Relaxed crystal structures

TiTe (P63/mmc), relaxed in r2SCAN:
{"group": "P6_3/mmc", "cell": {"a": 3.93, "c": 6.931}, "sites": [["Ti", "2a", 0, 0, 0], ["Te", "2c", "1/3", "2/3", 0.25]]}

TiCd (P4/nmm), relaxed in r2SCAN:
{"group": "P4/nmm", "origin": 2, "cell": {"a": 2.873, "c": 9.115}, "sites": [["Ti", "2c", 0.25, 0.25, 0.1124], ["Cd", "2c", 0.25, 0.25, 0.6328]]}

TiAg (P4/nmm), relaxed in PBEsol:
{"group": "P4/nmm", "origin": 2, "cell": {"a": 2.874, "c": 8.045}, "sites": [["Ti", "2c", 0.25, 0.25, 0.1167], ["Ag", "2c", 0.25, 0.25, 0.6271]]}

TiHg (P4/mmm), relaxed in PBEsol:
{"group": "P4/mmm", "cell": {"a": 2.98, "c": 4.031}, "sites": [["Ti", "1a", 0, 0, 0], ["Hg", "1d", 0.5, 0.5, 0.5]]}

TiSi (Cmcm), relaxed in r2SCAN:
{"group": "Cmcm", "cell": {"a": 3.509, "b": 9.358, "c": 3.593}, "sites": [["Ti", "4c", 0, 0.144, 0.25], ["Si", "4c", 0, 0.4171, 0.25]]}

TiSn (P63/mmc), no spin, relaxed in r2SCAN:
{"group": "P6_3/mmc", "cell": {"a": 3.919, "c": 6.689}, "sites": [["Ti", "2a", 0, 0, 0], ["Sn", "2c", "1/3", "2/3", 0.25]]}

TiTe (P-6m2), relaxed in r2SCAN:
{"group": "P-6m2", "cell": {"a": 3.673, "c": 3.636}, "sites": [["Ti", "1a", 0, 0, 0], ["Te", "1d", "1/3", "2/3", 0.5]]}

TiIr (P4/mmm), relaxed in PBEsol:
{"group": "P4/mmm", "cell": {"a": 2.906, "c": 3.458}, "sites": [["Ti", "1a", 0, 0, 0], ["Ir", "1d", 0.5, 0.5, 0.5]]}

TiGa (P4/mmm), relaxed in PBEsol:
{"group": "P4/mmm", "cell": {"a": 2.777, "c": 3.917}, "sites": [["Ti", "1a", 0, 0, 0], ["Ga", "1d", 0.5, 0.5, 0.5]]}
